Relaxed surfaces of NiFe2O4 (Ima2)

Miller indices refer to the conventional cell with roughly a = 5.9 Å, b = 8.3 Å, c = 11.9 Å. A slab's termination, or an adsorbate's site, needn't be the most stable one. Unless it was free, the lattice is the bulk crystal's, which may come from another functional.

A (010) slab (24 Fe, 12 Ni and 48 O atoms, net moment 24 μB), relaxed in r2SCAN+U with the first 30 atoms held:
84
Lattice="5.9021 0 0 0 11.9442 0 0 0 26.6292" pbc="T T F"
Fe 1.476 7.42 11.245
Fe 1.476 10.586 11.21
Fe 4.427 8.953 12.047
Ni 4.427 0.026 12.222
O 3.04 1.541 12.212
O 5.813 1.541 12.212
O 3.02 4.48 12.178
O 5.833 4.48 12.178
Ni 4.427 5.998 12.254
O 3.04 7.514 12.263
O 5.813 7.514 12.263
O 3.02 10.452 12.298
O 5.833 10.452 12.298
Fe 4.427 2.981 12.428
Fe 1.476 1.448 13.231
Fe 1.476 4.613 13.266
O 4.427 9.048 14.151
O 1.476 3.018 14.308
O 4.427 3.018 14.343
O 4.427 6.104 14.285
Ni 0 7.477 14.325
Ni 2.951 7.477 14.325
Fe 0 10.444 14.325
Fe 2.951 10.444 14.325
O 1.476 11.83 14.32
O 4.427 11.83 14.331
O 1.476 6.104 14.366
O 1.476 9.048 14.499
Fe 4.427 1.448 15.42
Fe 4.427 4.613 15.384
O 0.033 1.671 8.061
O 2.918 1.672 8.059
Fe 4.426 2.89 8.107
Fe 1.475 2.978 8.133
O 0.034 4.35 8.146
O 2.914 4.352 8.146
Ni 1.477 6.059 8.109
O 0.159 7.508 8.069
O 2.794 7.508 8.069
O 0.151 10.44 8.071
O 2.803 10.44 8.071
Ni 1.478 11.892 8.139
Fe 1.476 8.998 8.311
Fe 4.427 7.448 8.944
Fe 4.428 10.584 8.98
O 1.477 0.15 10.125
O 1.474 3.071 10.104
O 4.426 5.88 10.148
O 4.427 8.985 10.119
O 4.427 0.125 10.191
Ni 0.007 1.453 10.177
Ni 2.946 1.454 10.177
O 4.425 3.066 10.174
Fe 0 4.561 10.152
Fe 2.95 4.561 10.152
O 1.475 5.862 10.151
O 1.476 8.985 10.229
Fe 1.476 2.988 16.215
Ni 1.475 0.087 16.336
O 0.118 10.511 16.338
O 2.832 10.511 16.337
O 0.078 1.581 16.435
O 2.873 1.58 16.435
O 0.08 4.46 16.437
O 2.872 4.46 16.437
Ni 1.476 6.016 16.449
O 0.063 7.513 16.441
O 2.888 7.513 16.441
Fe 1.475 8.886 16.564
Fe 4.427 7.549 17.555
Fe 3.014 10.599 18.241
Fe 5.842 10.599 18.243
O 1.476 0.143 18.438
Ni 3 1.564 18.436
Ni 5.853 1.565 18.435
O 1.476 2.977 18.388
Fe 2.991 4.512 18.395
Fe 5.863 4.512 18.394
O 4.427 5.844 18.428
O 1.476 9.431 18.426
O 4.427 9.262 18.475
O 4.427 0.074 18.614
O 1.476 5.632 18.553
O 4.427 3.108 18.745

A (010) slab (24 Fe, 12 Ni and 48 O atoms, net moment 24 μB), relaxed in r2SCAN+U:
84
Lattice="5.9021 0 0 0 11.9442 0 0 0 26.7841" pbc="T T F"
O 3.047 4.427 7.075
O 5.806 4.427 7.075
O 3.024 1.595 7.156
O 5.829 1.595 7.156
Fe 4.427 2.751 7.321
Ni 4.427 5.592 7.332
Fe 1.476 1.459 8.02
Fe 1.476 4.59 8.027
O 4.427 9.106 8.972
O 1.476 6.217 9.139
O 4.427 6.224 9.143
O 1.476 11.71 9.125
O 1.476 3.061 9.197
O 4.427 3.049 9.282
Ni 2.96 7.556 9.273
Ni 5.894 7.556 9.273
O 1.476 9.042 9.34
Fe 2.996 10.47 9.344
Fe 5.857 10.47 9.344
O 4.427 11.757 9.384
Fe 4.427 1.467 10.29
Fe 4.427 4.634 10.251
Fe 1.476 2.998 11.044
Ni 1.476 5.998 11.234
Ni 1.476 0.058 11.308
O 0.093 1.544 11.333
O 2.858 1.544 11.333
O 0.083 7.527 11.279
O 2.868 7.527 11.279
O 0.088 10.433 11.3
O 2.863 10.433 11.3
O 0.059 4.529 11.355
O 2.892 4.529 11.355
Fe 1.476 8.937 11.526
Fe 4.427 7.4 12.312
Fe 4.427 10.61 12.366
O 1.476 3.103 13.221
O 1.476 0.149 13.34
O 4.427 0.149 13.444
Ni 0 1.54 13.392
Ni 2.951 1.54 13.392
Fe 0 4.472 13.392
Fe 2.951 4.472 13.392
O 1.476 5.88 13.363
O 4.427 5.88 13.421
O 1.476 8.985 13.42
O 4.427 8.985 13.364
O 4.427 3.103 13.563
Fe 1.476 10.61 14.418
Fe 1.476 7.4 14.472
Fe 4.427 8.937 15.258
O 3.01 4.529 15.429
O 5.843 4.529 15.429
Ni 4.427 0.058 15.476
O 3.044 1.544 15.451
O 5.809 1.544 15.451
O 3.034 7.527 15.505
O 5.819 7.527 15.505
O 3.039 10.433 15.484
O 5.815 10.433 15.484
Ni 4.427 5.998 15.55
Fe 4.427 2.998 15.74
Fe 1.476 1.467 16.494
Fe 1.476 4.634 16.533
O 4.427 9.042 17.444
Fe 0.045 10.47 17.44
Fe 2.906 10.47 17.44
O 1.476 11.757 17.4
O 1.476 3.049 17.502
Ni 0.009 7.556 17.511
Ni 2.943 7.556 17.511
O 4.427 3.061 17.587
O 1.476 6.224 17.641
O 4.427 6.217 17.645
O 4.427 11.71 17.66
O 1.476 9.106 17.812
Fe 4.427 1.459 18.764
Fe 4.427 4.59 18.757
Fe 1.476 2.751 19.463
Ni 1.476 5.592 19.452
O 0.073 1.595 19.628
O 2.878 1.595 19.628
O 0.096 4.427 19.709
O 2.855 4.427 19.709

A (010) slab (24 Fe, 12 Ni and 48 O atoms, net moment 24 μB), relaxed in r2SCAN+U with the first 39 atoms held:
84
Lattice="5.9021 0 0 0 11.9442 0 0 0 26.8208" pbc="T T F"
O 1.476 0.132 11.187
Ni 0 1.505 11.227
Ni 2.951 1.505 11.227
Fe 0 4.472 11.227
Fe 2.951 4.472 11.227
O 1.476 5.858 11.233
O 4.427 5.858 11.222
O 1.476 8.99 11.245
O 4.427 8.99 11.21
O 4.427 0.132 11.268
O 4.427 3.076 11.401
Fe 1.476 7.42 12.322
Fe 1.476 10.586 12.286
Fe 4.427 8.953 13.124
Ni 4.427 0.026 13.299
O 3.04 1.541 13.289
O 5.813 1.541 13.289
O 3.02 4.48 13.255
O 5.833 4.48 13.255
Ni 4.427 5.998 13.331
O 3.04 7.514 13.34
O 5.813 7.514 13.34
O 3.02 10.452 13.374
O 5.833 10.452 13.374
Fe 4.427 2.981 13.505
Fe 1.476 1.448 14.308
Fe 1.476 4.613 14.343
O 4.427 9.048 15.228
O 1.476 3.018 15.384
O 4.427 3.018 15.42
O 1.476 6.104 15.442
O 4.427 6.104 15.362
Ni 0 7.477 15.402
Ni 2.951 7.477 15.402
Fe 0 10.444 15.402
Fe 2.951 10.444 15.402
O 1.476 11.83 15.396
O 4.427 11.83 15.408
O 1.476 9.048 15.576
O 4.427 3.009 6.884
Fe 4.427 1.745 8.201
Fe 4.427 4.265 8.215
O 0.151 1.525 9.077
O 2.8 1.525 9.077
Fe 1.476 2.953 9.126
O 0.132 7.521 9.125
O 2.819 7.521 9.125
O 0.122 10.421 9.114
O 2.829 10.421 9.114
O 0.15 4.471 9.153
O 2.801 4.471 9.153
Ni 1.476 6.106 9.215
Ni 1.476 11.844 9.214
Fe 1.476 8.998 9.349
Fe 4.427 7.456 10.057
Fe 4.427 10.567 10.08
O 1.476 3.048 11.087
Fe 4.427 4.613 16.442
Fe 4.427 1.44 16.483
Fe 1.476 2.957 17.272
Ni 1.476 0.018 17.544
O 0.089 1.567 17.467
O 2.862 1.567 17.467
O 0.079 4.447 17.499
O 2.872 4.447 17.499
Ni 1.476 6.004 17.523
O 0.108 7.527 17.518
O 2.843 7.527 17.518
O 0.087 10.425 17.461
O 2.864 10.425 17.461
Fe 1.476 8.949 17.553
Fe 4.427 7.446 18.615
Fe 4.427 10.579 18.639
O 1.476 0.339 19.495
O 4.427 0.284 19.536
Ni 2.969 1.529 19.496
Ni 5.884 1.529 19.496
O 1.476 2.976 19.471
Fe 2.99 4.46 19.46
Fe 5.863 4.46 19.46
O 4.427 5.755 19.514
O 1.476 5.59 19.61
O 4.427 9 19.564
O 4.427 3.074 19.758

A (102) slab (40 Fe, 20 Ni and 80 O atoms, net moment 40 μB), relaxed in r2SCAN+U with the first 32 atoms held:
140
Lattice="8.3496 0 0 0 16.793 0 0 0 24.5088" pbc="T T F"
Fe 3.08 4.156 11.142
Fe 1.094 12.552 11.142
Fe 7.29 8.227 11.268
Fe 5.234 16.623 11.268
O 4.18 7.342 12.143
O 8.344 15.738 12.143
O 2.028 0.914 12.174
Fe 0 0.968 12.218
O 4.157 3.039 12.245
Fe 6.072 3.066 12.219
O 6.288 5.064 12.194
Ni 0 5.153 12.231
Ni 2.071 7.242 12.241
O 2.147 9.31 12.174
Fe 4.175 9.365 12.218
O 0.018 11.436 12.245
Fe 6.453 11.462 12.219
Ni 4.175 13.549 12.231
O 6.237 13.461 12.194
Ni 2.103 15.638 12.241
O 6.322 1.011 12.273
O 8.176 2.998 12.286
O 2.062 5.189 12.32
O 0.04 7.166 12.316
O 6.202 9.408 12.273
O 4.349 11.394 12.286
O 2.113 13.586 12.32
O 4.134 15.563 12.316
Fe 5.269 6.23 13.241
Fe 7.255 14.627 13.241
Fe 3.116 1.905 13.367
Fe 1.059 10.301 13.367
Fe 7.793 4.689 7.766
O 8.127 6.752 7.844
Fe 4.732 13.086 7.766
O 4.397 15.149 7.844
O 6.348 0.865 7.986
O 4.015 3.216 8.045
O 2.15 5.01 8.013
O 5.979 5.292 7.967
O 6.177 9.261 7.986
O 0.159 11.612 8.045
O 2.025 13.407 8.013
O 6.545 13.688 7.967
Ni 0.019 0.965 8.12
O 0.229 2.991 8.053
Ni 2.112 3.079 8.141
Fe 4.083 5.166 8.134
O 4.309 7.277 8.147
Ni 4.156 9.361 8.12
O 3.946 11.388 8.053
Ni 2.063 11.476 8.141
Fe 0.092 13.563 8.134
O 8.216 15.674 8.147
O 2.013 1.239 8.169
Fe 6.362 7.365 8.167
O 2.161 9.636 8.169
Fe 6.163 15.761 8.167
Fe 5.257 2.066 8.92
Fe 7.268 10.462 8.92
Fe 1.08 6.218 9.072
Fe 3.095 14.615 9.072
O 4.23 0.91 10.072
Fe 2.316 0.988 10.078
Ni 8.348 3.048 10.146
Ni 6.229 5.147 10.148
O 8.289 5.076 10.112
O 4.162 5.29 10.097
O 6.192 7.208 10.121
Fe 4.134 7.306 10.132
O 2.122 7.363 10.146
O 8.294 9.306 10.072
Fe 1.859 9.385 10.078
Ni 4.177 11.445 10.146
O 4.235 13.473 10.112
Ni 6.296 13.543 10.148
O 0.013 13.687 10.097
O 6.332 15.605 10.121
Fe 0.041 15.702 10.132
O 2.053 15.76 10.146
O 0.15 0.934 10.22
O 2.037 2.992 10.151
O 6.276 3.099 10.167
O 4.025 9.331 10.22
O 2.138 11.388 10.151
O 6.249 11.495 10.167
Ni 6.187 0.956 14.326
O 6.307 3.011 14.287
O 2.006 3.098 14.31
Fe 8.337 3.1 14.302
O 0.112 5.09 14.327
O 2.035 7.096 14.266
Ni 8.344 7.226 14.313
Ni 6.338 9.352 14.326
O 6.218 11.407 14.287
O 2.168 11.495 14.31
Fe 4.187 11.497 14.302
O 4.063 13.486 14.327
O 2.139 15.493 14.266
Ni 4.181 15.623 14.313
O 4.193 0.828 14.388
O 8.327 1.041 14.419
Fe 2.306 5.126 14.388
O 4.229 5.185 14.432
O 6.284 7.309 14.357
O 8.331 9.224 14.388
O 4.198 9.437 14.419
Fe 1.869 13.523 14.388
O 8.295 13.582 14.432
O 6.241 15.706 14.357
Fe 2.931 8.154 15.468
Fe 1.244 16.551 15.468
Fe 5.249 3.992 15.597
Fe 7.275 12.389 15.597
Ni 2.139 3.042 16.346
O 1.901 5.022 16.326
Fe 0.019 5.248 16.315
Fe 6.164 7.148 16.285
Ni 2.035 11.439 16.346
O 2.274 13.419 16.326
Fe 4.156 13.645 16.315
Fe 6.361 15.545 16.285
Ni 4.08 0.941 16.383
O 6.079 0.863 16.42
O 0.017 3.101 16.366
O 8.147 7.196 16.419
Ni 0.095 9.337 16.383
O 6.445 9.259 16.42
O 4.158 11.497 16.366
O 4.377 15.592 16.419
O 2.063 1.048 16.482
O 4.083 2.908 16.479
O 6.372 5.235 16.496
O 2.112 9.445 16.482
O 0.091 11.305 16.479
O 6.153 13.631 16.496
Fe 7.844 1.327 16.583
Fe 4.68 9.723 16.583
O 4.37 7.785 16.657
O 8.154 16.181 16.657

A (103) slab (32 Fe, 16 Ni and 64 O atoms, net moment 32 μB), relaxed in r2SCAN+U with the first 41 atoms held:
112
Lattice="8.3496 0 0 -4.1748 10.6791 0 0 0 27.4421" pbc="T T F"
O 4.18 8.627 11.523
Ni 2.071 8.548 11.64
O 0.04 8.489 11.728
O -2.062 6.404 12.021
Ni 0 6.498 12.041
Fe 5.234 1.09 12.142
O 2.062 6.551 12.12
Fe 6.072 4.449 12.439
O -0.174 4.396 12.518
O 4.157 4.428 12.47
O 2.028 2.33 12.817
Fe 0 2.392 12.85
Fe 5.269 7.753 12.818
O 6.322 2.445 12.895
O -0.006 0.394 13.173
Ni 2.103 0.315 13.29
O 4.134 0.256 13.378
Ni 0 8.944 13.691
O 2.062 8.85 13.671
Fe 3.116 3.536 13.792
O -2.062 8.998 13.771
Fe 2.278 6.896 14.089
O 4.192 6.875 14.12
O 0.174 6.842 14.168
Fe 0 4.839 14.5
O 6.322 4.777 14.468
O 2.028 4.892 14.545
Fe 3.08 10.199 14.469
O 0.006 2.84 14.824
Ni 6.246 2.762 14.94
O 4.215 2.702 15.028
O 2.113 0.617 15.322
Ni 4.175 0.711 15.341
O 6.237 0.765 15.421
Fe 5.234 5.983 15.443
Fe -2.278 9.342 15.739
O -0.174 9.289 15.819
O 4.157 9.321 15.77
Fe 1.094 1.967 16.119
O 2.028 7.223 16.118
Fe 0 7.285 16.15
O -1.873 9.536 6.95
O -0.211 7.068 7.362
Fe -0.531 5.104 7.538
O 4.372 7.581 7.627
Fe -2.005 7.778 7.569
O 6.056 5.674 7.939
Fe 2.847 0.166 7.977
O 2.162 5.599 7.957
Fe 4.1 5.656 8.067
O 0.125 3.537 8.346
O 4.091 3.722 8.271
Ni 2.121 3.645 8.417
O 6.288 1.465 8.707
O 1.993 1.611 8.74
Fe 1.071 6.91 8.746
Ni -0.071 1.605 8.819
O 0.015 10.145 9.11
O 3.961 10.25 9.264
Fe 1.922 10.349 9.304
Fe 5.274 2.873 9.424
Fe 4.126 8.237 9.426
O -2.143 8.139 9.519
O 2.115 8.321 9.499
Ni -2.096 6.094 9.997
O 4.161 6.217 9.959
O -0.027 6.053 10.065
O 2.054 3.924 10.411
Ni 0.002 4.048 10.38
O 6.295 4.092 10.46
Fe -1.033 9.304 10.498
O 4.209 1.945 10.775
Fe 2.301 1.996 10.798
O 0.192 1.938 10.863
Fe 3.067 5.3 11.185
O 2.145 10.55 11.225
Fe -4.126 10.585 11.225
O -2.116 10.672 11.229
O -2.039 7.357 16.165
O -0.001 5.3 16.482
O 4.138 5.123 16.628
Ni 2.122 5.223 16.57
Ni 4.207 3.15 16.974
O 6.312 3.098 17.025
O 2.097 3.241 17.017
Fe 3.108 8.434 17.076
O 4.316 1.066 17.378
Fe 6.458 1.168 17.448
O 0.048 1.155 17.513
O -2.067 9.637 17.83
O 2.004 9.764 17.813
Fe -1.034 4.46 17.94
Fe -0.04 9.725 17.853
O -0.043 7.67 18.141
Ni -2.093 7.598 18.16
O 4.263 7.559 18.312
O 2.395 5.542 18.592
Ni 4.322 5.499 18.563
O -2.138 5.73 18.683
Fe 1.063 0.212 18.866
Fe 1.955 3.54 18.927
O 3.978 3.448 19.052
Fe 4.135 1.54 19.31
O 0.312 4.451 19.28
Fe 1.012 6.562 19.305
O 5.996 1.416 19.4
O 2.181 1.644 19.464
O -0.019 10.372 19.7
Ni 1.97 10.112 19.807
Ni 3.709 8.175 20.009
O 3.999 10.022 19.962
O 1.88 7.92 20.24

A (031) slab (32 Fe, 16 Ni and 64 O atoms, net moment 32 μB), relaxed in r2SCAN+U with the first 48 atoms held:
112
Lattice="5.9021 0 0 2.951 18.3963 0 0 0 24.9484" pbc="T T F"
Fe 4.427 11.847 10.473
O 7.378 16.621 10.503
Fe 1.476 7.255 10.618
O 2.882 8.772 10.715
O 5.971 8.772 10.715
Ni 2.951 17.967 10.775
Ni 5.902 17.967 10.775
O 1.476 1.141 10.963
Fe 4.427 5.58 11.052
Ni 7.378 10.233 11.133
Fe 4.427 14.938 11.157
O 4.427 1.062 11.301
Fe 2.951 2.46 11.449
Fe 5.902 2.46 11.449
O 2.862 11.707 11.486
O 5.991 11.707 11.486
Fe 7.378 13.158 11.602
O 1.476 3.809 11.769
O 4.427 3.811 11.758
Fe 4.427 8.655 11.805
O 2.882 14.561 12.186
O 5.971 14.561 12.186
O 1.476 6.857 12.491
O 4.427 6.865 12.457
Ni 7.378 16.057 12.457
O 2.862 17.535 12.792
O 5.991 17.535 12.792
O 7.378 9.876 13.135
Fe 1.476 5.083 13.184
O 4.427 9.857 13.214
Fe 4.427 0.491 13.329
O 3.02 2.008 13.425
O 5.833 2.008 13.425
Ni 2.951 11.204 13.486
Ni 5.902 11.204 13.486
O 7.378 12.773 13.673
Ni 4.427 3.47 13.844
Fe 4.427 17.213 13.763
Fe 1.476 8.174 13.868
O 4.427 12.694 14.012
O 3.04 4.943 14.197
O 5.813 4.943 14.197
Fe 2.951 14.093 14.159
Fe 5.902 14.093 14.159
Fe 4.427 6.394 14.313
Fe 1.476 1.891 14.515
O 4.427 15.444 14.468
O 7.378 15.441 14.479
O 4.427 1.974 7.067
O 3.081 12.91 7.469
O 5.772 12.91 7.469
O 4.427 5.125 7.816
Fe 4.427 0.402 7.894
O 1.476 5.175 7.867
Fe 4.427 14.006 7.939
Ni 2.961 6.355 8.121
Ni 5.892 6.355 8.121
O 3.133 15.479 8.109
O 5.72 15.479 8.109
O 4.427 8.024 8.172
Fe 7.378 12.443 8.234
Fe 4.427 3.388 8.306
O 1.476 7.895 8.542
Ni 4.427 16.881 8.507
O 0.155 0.07 8.701
O 2.796 0.07 8.701
Fe 2.998 9.236 8.811
Fe 5.855 9.236 8.811
O 7.378 10.552 8.846
Fe 1.476 1.533 9.032
Fe 7.378 15.368 9.039
O 4.427 10.51 9.148
O 2.877 2.89 9.431
O 5.976 2.89 9.431
Ni 1.476 4.454 9.675
O 7.378 13.618 9.78
O 4.427 13.614 9.853
O 2.865 5.943 10.129
O 5.989 5.943 10.129
O 4.427 16.683 10.489
O 3.026 7.761 14.86
O 5.827 7.761 14.86
O 1.476 0.131 15.132
O 4.427 0.104 15.209
Ni 4.427 9.295 15.228
O 3.055 10.768 15.568
O 5.798 10.768 15.568
Fe 4.427 12.135 15.897
Fe 7.378 16.701 15.945
O 1.476 3.168 15.952
O 4.427 3.152 15.96
Ni 2.939 4.529 16.151
Ni 5.914 4.529 16.151
O 3.109 13.645 16.168
O 5.744 13.645 16.168
O 4.427 5.901 16.424
Ni 4.427 15.169 16.484
Fe 4.427 1.367 16.657
Fe 7.378 10.441 16.651
O 1.476 5.892 16.82
Fe 2.916 7.366 16.785
Fe 5.937 7.366 16.785
O 3.081 16.584 16.871
O 5.772 16.584 16.871
Fe 4.427 17.96 16.962
O 1.476 8.59 17.123
Fe 7.378 13.194 17.06
O 4.427 8.434 17.187
O 2.843 0.97 17.575
O 6.01 0.97 17.575
Ni 1.476 2.219 17.586
O 7.378 11.619 18.024
